Relaxed surfaces of ScTe2 (P-3m1)

Miller indices refer to the conventional cell with roughly a = 4.0 Å, c = 6.5 Å. A slab's termination, or an adsorbate's site, needn't be the most stable one. Unless it was free, the lattice is the bulk crystal's, which may come from another functional.

A (11-22) slab (9 Sc and 18 Te atoms), relaxed in r2SCAN+rVV10:
27
Lattice="6.922 0 0 0 7.6766 0 0 0 30.3573" pbc="T T F"
Te 0.834 3.969 7.243
Sc 3.446 4.402 8.541
Te 6.038 5.817 8.462
Te 4.551 1.932 9.018
Sc 6.89 3.43 10.027
Te 1.137 0.944 10.813
Te 2.316 4.976 10.962
Sc 3.454 2.403 11.694
Te 5.754 3.925 12.609
Te 4.627 7.572 12.594
Sc 0.009 1.418 13.414
Te 2.309 2.892 14.337
Te 1.141 6.584 14.317
Sc 3.461 0.395 15.179
Te 5.781 1.882 16.04
Te 4.613 5.575 16.021
Sc 6.913 7.048 16.943
Te 1.168 4.541 17.748
Te 2.295 0.894 17.764
Sc 3.468 6.064 18.663
Te 4.606 3.49 19.395
Te 5.785 7.522 19.544
Sc 0.032 5.036 20.33
Te 2.371 6.534 21.339
Sc 3.476 4.065 21.816
Te 0.884 2.649 21.895
Te 6.088 4.498 23.114

A (11-20) slab (8 Sc and 16 Te atoms), relaxed in r2SCAN+rVV10:
24
Lattice="6.5543 0 0 0 6.922 0 0 0 28.8874" pbc="T T F"
Te 1.116 0.85 6.848
Te 5.439 6.072 6.848
Sc 0 3.461 7.67
Te 4.772 2.321 9.397
Te 1.783 4.601 9.397
Sc 0 0 9.474
Te 1.73 1.146 11.447
Sc 0 3.461 11.402
Te 4.824 5.776 11.447
Sc 0 0 13.429
Te 4.83 2.31 13.448
Te 1.724 4.612 13.448
Te 1.724 1.151 15.439
Te 4.83 5.771 15.439
Sc 0 3.461 15.459
Te 4.824 2.315 17.441
Te 1.73 4.607 17.441
Sc 0 0 17.486
Sc 0 3.461 19.414
Te 1.783 1.14 19.49
Te 4.772 5.782 19.49
Sc 0 0 21.217
Te 5.439 2.611 22.039
Te 1.116 4.311 22.039

A (11-21) slab (8 Sc and 16 Te atoms), relaxed in r2SCAN+rVV10:
24
Lattice="6.922 0 0 3.461 6.8521 0 0 0 29.2926" pbc="T T F"
Te 7.731 5.035 7.024
Te 2.554 0.234 7.861
Sc 3.423 5.729 8.208
Te 4.56 3.459 9.233
Sc 6.89 5.103 9.888
Te 9.222 6.807 10.446
Te 8.063 2.852 11.215
Sc 3.46 4.486 11.73
Te 5.754 6.167 12.29
Te 4.6 2.28 13.234
Sc 6.934 3.921 13.639
Te 9.232 5.577 14.182
Te 1.151 1.718 15.111
Sc 3.449 3.374 15.654
Te 5.783 5.014 16.059
Te 4.629 1.127 17.002
Sc 6.922 2.809 17.562
Te 2.32 4.443 18.078
Te 1.161 0.487 18.846
Sc 3.493 2.191 19.405
Te 5.823 3.836 20.06
Sc 6.96 1.566 21.084
Te 4.368 0.209 21.432
Te 2.652 2.26 22.269
